Relaxed point defects in SbSe2 (C2/m)

Each is one defect in a periodic cell, named by the atoms that it adds and removes. Nearby atoms may have rearranged, and its site needn't be the most stable one. Unless it was free, the lattice is the bulk crystal's, which may come from another functional.

Sn in place of one Sb atom (Sb15Se32Sn, charge -1), loosely relaxed in r2SCAN+rVV10:
48
Lattice="8.1598 -6.089 0.0796 -1.0053 2.0297 -9.9505 8.1598 10.1484 0.0796" pbc="T T T"
Se 6.158 -1.954 -9.271
Se 6.151 10.221 -9.277
Se 6.132 2.107 -9.24
Se 6.177 6.183 -9.247
Sb 9.682 -0.109 -9.099
Sn 1.411 1.966 -9.071
Sb 9.67 3.991 -9.104
Sb 9.687 8.083 -9.087
Se 3.418 -0.113 -8.36
Se 3.416 4.092 -8.365
Se 11.547 1.989 -8.297
Se 11.567 6.031 -8.31
Se 8.075 -2.043 -6.394
Se 8.084 2 -6.403
Se 8.088 6.084 -6.407
Se 8.092 10.113 -6.392
Sb 6.139 -0.052 -5.766
Sb 6.127 4.007 -5.783
Sb 6.15 8.067 -5.781
Sb 14.3 6.036 -5.703
Se 2.518 2.098 -5.482
Se 10.675 0.073 -5.403
Se 10.677 4.147 -5.411
Se 10.684 8.196 -5.392
Se 4.645 -2.112 -4.396
Se 4.64 1.992 -4.4
Se 4.634 6.005 -4.406
Se 12.792 3.992 -4.323
Sb 1.023 0.05 -4.09
Sb 9.177 -1.98 -4.013
Sb 9.175 2.09 -4.027
Sb 9.162 6.145 -4.024
Se 7.235 -4.032 -3.402
Se 7.243 0.035 -3.394
Se 7.227 4.082 -3.405
Se 7.222 8.14 -3.392
Se 3.784 0.057 -1.487
Se 3.76 4.104 -1.512
Se 11.934 2.071 -1.422
Se 11.922 6.147 -1.43
Sb 5.59 -1.939 -0.717
Sb 5.578 2.025 -0.73
Sb 5.672 6.124 -0.684
Se 9.172 -4.087 -0.602
Se 9.154 -0.044 -0.56
Se 9.19 3.996 -0.566
Sb 13.822 4.142 -0.632
Se 9.164 7.955 -0.593

Sn in place of one Sb atom (Sb15Se32Sn, charge +1), relaxed in r2SCAN+rVV10:
48
Lattice="8.1598 -6.089 0.0796 -1.0053 2.0297 -9.9505 8.1598 10.1484 0.0796" pbc="T T T"
Se 6.207 -1.948 -9.236
Se 6.194 2.098 -9.231
Se 6.197 6.159 -9.237
Se 6.213 10.181 -9.242
Sb 9.718 -0.052 -9.079
Sb 1.571 1.987 -9.137
Sb 9.733 4.009 -9.083
Sb 9.724 8.074 -9.103
Se 3.447 -0.083 -8.357
Se 11.606 1.995 -8.279
Se 3.438 4.013 -8.342
Se 11.613 6.027 -8.264
Se 8.062 -2.006 -6.373
Se 8.03 2.03 -6.365
Se 8.058 6.07 -6.385
Se 8.056 10.137 -6.385
Sb 6.085 -0.048 -5.813
Sb 6.098 4.041 -5.776
Sn 14.236 6.079 -5.779
Sb 6.112 8.116 -5.833
Se 2.452 2.076 -5.474
Se 10.602 0.058 -5.427
Se 10.625 4.085 -5.415
Se 10.588 8.174 -5.441
Se 4.545 -2.05 -4.457
Se 4.566 1.98 -4.419
Se 12.747 4.013 -4.391
Se 4.551 6.101 -4.437
Sb 0.912 0.086 -4.043
Sb 9.122 2.048 -3.986
Sb 9.133 6.142 -3.992
Sb 9.056 -2.028 -3.945
Se 7.181 -4.031 -3.365
Se 7.157 0.02 -3.411
Se 7.19 4.087 -3.395
Se 7.179 8.124 -3.431
Se 3.806 0.047 -1.476
Se 3.808 4.098 -1.491
Se 11.98 2.085 -1.418
Se 11.997 6.107 -1.423
Sb 5.701 -1.977 -0.69
Sb 5.671 2.084 -0.692
Sb 5.698 6.14 -0.696
Se 9.21 -0.076 -0.553
Se 9.206 3.977 -0.566
Sb 13.862 4.108 -0.607
Se 9.231 8.047 -0.561
Se 9.249 -4.144 -0.518

Sn in place of one Sb atom (Sb15Se32Sn, atomic moments summing to 0.7 μB), relaxed in r2SCAN+rVV10:
48
Lattice="8.1598 -6.089 0.0796 -1.0053 2.0297 -9.9505 8.1598 10.1484 0.0796" pbc="T T T"
Se 6.107 2.072 -9.269
Se 6.117 6.119 -9.257
Se 6.118 10.13 -9.264
Se 6.112 -2.021 -9.247
Sb 9.678 -0.098 -9.062
Sn 1.482 1.973 -9.059
Sb 9.679 4.005 -9.1
Sb 9.704 8.092 -9.036
Se 3.443 -0.072 -8.363
Se 3.433 4.08 -8.38
Se 11.533 2.003 -8.314
Se 11.568 6.036 -8.303
Se 8.072 -2.029 -6.39
Se 8.083 2.007 -6.407
Se 8.091 6.092 -6.407
Se 8.097 10.128 -6.391
Sb 6.136 -0.041 -5.753
Sb 6.123 4.018 -5.78
Sb 6.149 8.078 -5.782
Sb 14.295 6.047 -5.687
Se 2.54 2.115 -5.494
Se 10.702 0.073 -5.418
Se 10.701 4.147 -5.427
Se 10.709 8.206 -5.407
Se 4.652 -2.11 -4.381
Se 4.647 2.011 -4.386
Se 4.647 6.013 -4.392
Se 12.802 3.992 -4.313
Sb 1.054 0.066 -4.1
Sb 9.206 -1.963 -4.027
Sb 9.206 2.1 -4.046
Sb 9.197 6.154 -4.04
Se 7.262 -4.024 -3.408
Se 7.266 0.045 -3.4
Se 7.26 4.094 -3.424
Se 7.257 8.153 -3.409
Se 3.759 0.011 -1.52
Se 3.705 4.069 -1.513
Se 11.9 2.049 -1.445
Se 11.895 6.104 -1.416
Sb 5.579 -1.953 -0.754
Sb 5.546 2.015 -0.789
Sb 13.778 4.118 -0.66
Sb 5.62 6.103 -0.733
Se 9.152 -4.099 -0.526
Se 9.155 -0.05 -0.532
Se 9.159 4.079 -0.526
Se 9.167 8.034 -0.514

One interstitial H atom (HSb16Se32, charge +1), loosely relaxed in r2SCAN+rVV10:
49
Lattice="8.1598 -6.089 0.0796 -1.0053 2.0297 -9.9505 8.1598 10.1484 0.0796" pbc="T T T"
Se 6.151 -1.965 -9.205
Se 6.122 2.109 -9.195
Se 6.061 6.366 -9.212
Se 6.204 10.444 -9.127
Sb 9.606 -0.092 -8.971
Sb 1.617 1.979 -9.014
Sb 9.628 3.991 -8.995
Sb 9.597 8.053 -8.986
H 14.586 5.819 -8.857
Se 11.519 6.047 -8.352
Se 3.412 -0.054 -8.315
Se 11.531 2.031 -8.321
Se 3.418 4.045 -8.303
Se 8.056 1.942 -6.358
Se 8.067 6.018 -6.368
Se 8.053 -2.121 -6.338
Se 8.07 10.07 -6.324
Sb 6.114 -0.15 -5.705
Sb 6.089 3.904 -5.695
Sb 6.151 7.973 -5.711
Sb 14.269 5.963 -5.562
Se 2.524 2.059 -5.456
Se 10.695 0.049 -5.381
Se 10.704 4.083 -5.382
Se 10.707 8.12 -5.379
Se 4.625 -2.152 -4.297
Se 4.619 1.891 -4.335
Se 4.625 5.937 -4.331
Se 12.785 3.904 -4.233
Sb 1.048 -0.034 -4.062
Sb 9.206 -2.031 -4
Sb 9.185 2.019 -4.01
Sb 9.205 6.072 -4.02
Se 7.247 -0.034 -3.352
Se 7.236 4.038 -3.357
Se 7.264 8.092 -3.352
Se 7.282 -4.093 -3.324
Se 3.799 0.086 -1.403
Se 11.714 2.131 -1.434
Se 3.679 4.093 -1.449
Se 11.797 6.226 -1.378
Sb 13.455 4.14 -0.859
Sb 5.441 5.978 -0.82
Sb 5.644 2.032 -0.654
Sb 5.674 -1.969 -0.643
Se 9.201 -4.098 -0.47
Se 9.157 -0.106 -0.482
Se 9.102 4.038 -0.469
Se 9.196 8.109 -0.456

One interstitial H atom (HSb16Se32, charge -1), loosely relaxed in r2SCAN+rVV10:
49
Lattice="8.1598 -6.089 0.0796 -1.0053 2.0297 -9.9505 8.1598 10.1484 0.0796" pbc="T T T"
Sb 9.465 7.905 -9.382
Se 6.095 -1.997 -9.296
Sb 9.554 4.135 -9.32
Se 6.13 10.28 -9.285
Sb 1.524 1.91 -9.162
Se 6.14 2.095 -9.192
Sb 9.58 -0.001 -9.101
Se 5.972 6.048 -8.868
Se 3.361 -0.013 -8.413
Se 11.494 6.035 -8.412
Se 11.346 2.116 -8.297
Se 3.232 3.948 -8.33
H 4.842 6.083 -7.878
Se 8.07 -2.071 -6.423
Se 8.118 2.02 -6.425
Se 8.108 6.075 -6.365
Se 8.061 10.113 -6.394
Sb 6.175 4.002 -5.856
Sb 6.112 -0.033 -5.824
Sb 6.133 8.046 -5.762
Sb 14.298 6.027 -5.704
Se 2.513 2.056 -5.493
Se 10.683 0.089 -5.424
Se 10.693 4.183 -5.398
Se 10.675 8.158 -5.41
Se 4.647 -2.029 -4.43
Se 4.643 1.95 -4.433
Se 4.638 5.944 -4.432
Se 12.806 3.994 -4.313
Sb 9.169 -1.961 -4.057
Sb 1.047 0.022 -4.116
Sb 9.203 2.123 -4.042
Sb 9.176 6.1 -3.963
Se 7.238 0.035 -3.461
Se 7.211 4.07 -3.457
Se 7.255 -4.027 -3.428
Se 7.223 8.134 -3.402
Se 3.755 0.083 -1.504
Se 12.01 1.925 -1.53
Se 3.748 4.096 -1.467
Se 11.973 6.245 -1.533
Se 9.346 4.045 -0.979
Sb 5.57 -1.947 -0.754
Sb 13.819 4.126 -0.69
Se 9.104 8.018 -0.659
Se 9.134 -4.105 -0.592
Se 9.091 -0.052 -0.61
Sb 5.567 6.116 -0.635
Sb 5.681 2.11 -0.543

One interstitial H atom (HSb16Se32, atomic moments summing to 0.5 μB), loosely relaxed in r2SCAN+rVV10:
49
Lattice="8.1598 -6.089 0.0796 -1.0053 2.0297 -9.9505 8.1598 10.1484 0.0796" pbc="T T T"
Se 6.117 -2.003 -9.218
Se 6.106 2.087 -9.199
Se 6.063 6.381 -9.216
Sb 1.595 1.955 -9.051
Se 6.193 10.415 -9.081
Sb 9.619 -0.113 -8.987
Sb 9.611 3.996 -8.993
Sb 9.593 8.069 -9.004
H 14.568 5.788 -8.816
Se 3.409 -0.079 -8.313
Se 11.509 2.023 -8.314
Se 3.412 4.028 -8.294
Se 11.51 6.017 -8.345
Se 8.064 1.952 -6.356
Se 8.08 6.025 -6.368
Se 8.049 -2.125 -6.34
Se 8.076 10.065 -6.321
Sb 6.114 -0.154 -5.71
Sb 6.103 3.919 -5.704
Sb 6.169 8.002 -5.744
Sb 14.296 5.952 -5.6
Se 10.693 0.064 -5.368
Se 2.519 2.076 -5.438
Se 10.713 4.097 -5.37
Se 10.703 8.15 -5.361
Se 4.64 -2.159 -4.315
Se 4.626 1.902 -4.339
Se 4.632 5.945 -4.34
Se 12.804 3.901 -4.241
Sb 9.19 -2.026 -3.975
Sb 1.042 0.001 -4.009
Sb 9.191 2.05 -4.007
Sb 9.212 6.117 -4.004
Se 7.243 -0.017 -3.353
Se 7.236 4.057 -3.36
Se 7.279 8.112 -3.358
Se 7.285 -4.078 -3.31
Se 3.685 4.085 -1.457
Se 3.796 0.086 -1.424
Se 11.707 2.119 -1.433
Se 11.809 6.211 -1.395
Sb 13.481 4.122 -0.832
Sb 5.424 6.028 -0.81
Sb 5.656 -1.999 -0.656
Sb 5.643 2.033 -0.643
Se 9.193 -4.139 -0.491
Se 9.144 -0.132 -0.483
Se 9.102 4.041 -0.47
Se 9.236 8.106 -0.491
